Relaxed structures: Pnma BaCl2(001) on Pnma BaSi2O5(100)

1 cell of BaCl2(001) on 1 of BaSi2O5(100), with [010] along [001]; the film is strained by −2.1% and −2.7% in the plane and +2.3% along its normal. The learned potential PET-MAD placed the film on the substrate, for up to three pairs of terminations. DFT then relaxed up to 6 Å on each side of the interface, with the rest of the substrate held and the rest of the film rigid, and the same atoms of each slab alone.

The interface (14 Ba, 16 Cl, 30 O and 12 Si atoms), relaxed in r2SCAN+rVV10:
72
Lattice="4.5807 0 0 0 7.658 0 0 0 51.2" pbc="T T F"
Ba 3.262 1.917 6.547
O 1.184 0.407 6.893
O 1.185 3.424 6.896
O 0.204 5.745 7.867
Si 0.653 7.277 8.149
Si 0.653 4.213 8.15
O 3.881 0.405 8.678
O 3.877 3.428 8.676
O 1.588 4.273 9.501
O 1.592 7.214 9.498
Si 2.921 0.359 10.001
Si 2.919 3.472 10.001
O 2.478 1.915 10.281
O 3.498 4.107 11.321
O 3.498 7.38 11.321
Ba 0.996 5.743 11.892
Ba 3.584 1.914 13.067
O 1.083 0.278 13.637
O 1.083 3.551 13.637
O 2.148 5.743 14.659
Si 1.669 4.201 14.953
Si 1.669 7.286 14.953
O 2.99 0.453 15.449
O 2.99 3.376 15.449
O 0.7 4.282 16.269
O 0.7 7.205 16.269
Si 3.959 0.372 16.765
Si 3.959 3.457 16.765
O 4.438 1.914 17.059
O 3.373 4.107 18.081
O 3.373 7.38 18.081
Ba 1.294 5.743 18.651
Ba 3.287 1.914 19.826
O 1.115 0.277 20.359
O 1.26 3.541 20.457
O 0.157 5.711 21.442
Si 0.525 7.293 21.675
Si 0.695 4.196 21.776
O 3.73 0.407 22.105
O 3.992 3.35 22.332
O 1.435 7.313 23.023
O 1.702 4.321 23.074
Si 2.839 0.364 23.482
Si 2.975 3.418 23.608
O 2.437 1.903 23.841
O 3.405 7.198 24.691
O 3.522 4.01 24.977
Ba 0.948 5.887 25.292
Cl 1.011 0.7 27.134
Ba 3.302 2.622 27.233
Cl 3.275 5.75 27.73
Cl 1 3.553 29.094
Ba 0.991 6.553 29.716
Cl 3.287 1.068 30.231
Cl 3.287 4.879 31.634
Ba 0.999 2.728 32.13
Cl 0.995 7.337 32.627
Cl 3.289 1.901 33.979
Ba 3.286 6.508 34.473
Cl 0.997 4.357 34.963
Cl 0.997 0.525 36.462
Ba 3.285 2.676 36.952
Cl 3.289 5.726 37.444
Cl 0.995 3.504 38.795
Ba 0.998 6.554 39.291
Cl 3.287 1.05 39.806
Cl 3.283 4.874 41.26
Ba 0.99 2.747 41.9
Cl 0.995 7.385 42.204
Cl 3.284 1.886 43.83
Ba 3.283 6.485 43.921
Cl 0.996 4.693 44.625

The strained slab of Pnma BaCl2(001) alone (8 Ba and 16 Cl atoms), relaxed in r2SCAN+rVV10:
24
Lattice="4.5807 0 0 0 7.658 0 0 0 32" pbc="T T F"
Cl 0.992 0.853 7.086
Ba 3.28 2.647 7.789
Cl 3.284 5.707 7.874
Cl 0.993 3.551 9.508
Ba 0.989 6.57 9.801
Cl 3.281 1.033 10.446
Cl 3.283 4.866 11.906
Ba 0.994 2.719 12.419
Cl 0.991 7.328 12.916
Cl 3.284 1.892 14.268
Ba 3.281 6.499 14.762
Cl 0.993 4.348 15.252
Cl 0.993 0.516 16.751
Ba 3.281 2.667 17.241
Cl 3.284 5.717 17.733
Cl 0.99 3.495 19.084
Ba 0.993 6.545 19.58
Cl 3.282 1.041 20.095
Cl 3.279 4.865 21.548
Ba 0.986 2.738 22.189
Cl 0.99 7.376 22.493
Cl 3.279 1.877 24.118
Ba 3.279 6.476 24.21
Cl 0.991 4.684 24.914
